Relaxed surfaces of AlScSe3 (C2/m)

Miller indices refer to the conventional cell with roughly a = 16.3 Å, b = 3.9 Å, c = 7.7 Å, beta = 103.8°. A slab's termination, or an adsorbate's site, needn't be the most stable one. Unless it was free, the lattice is the bulk crystal's, which may come from another functional.

A (20-1) slab (6 Al, 6 Sc and 18 Se atoms), relaxed in r2SCAN with the first 12 atoms held:
30
Lattice="3.9039 0 0 1.952 10.0938 0 0 0 32.0043" pbc="T T F"
Al 1.952 5.82 12.126
Al 1.952 1.228 13.664
Se 3.904 2.397 14.384
Se 3.904 9.079 14.426
Se 1.952 5.823 14.561
Sc 3.904 4.537 16.02
Sc 1.952 8.225 15.984
Se 3.904 6.939 17.443
Se 3.904 0.272 17.621
Se 1.952 3.684 17.579
Al 1.952 1.441 18.34
Al 3.904 6.942 19.879
Se 3.904 7.209 7.568
Se 3.904 0.441 8.175
Se 1.952 3.894 8.444
Al 1.952 6.278 8.646
Sc 3.904 9.292 9.389
Sc 3.904 2.586 9.729
Se 1.952 7.746 10.721
Se 1.952 1.245 11.241
Se 3.904 4.625 11.542
Se 1.952 8.137 20.462
Se 1.952 1.424 20.763
Se 3.904 5.016 21.283
Sc 3.904 0.082 22.275
Sc 1.952 3.47 22.616
Al 3.904 6.484 23.358
Se 3.904 8.868 23.561
Se 3.904 2.227 23.829
Se 1.952 5.553 24.436
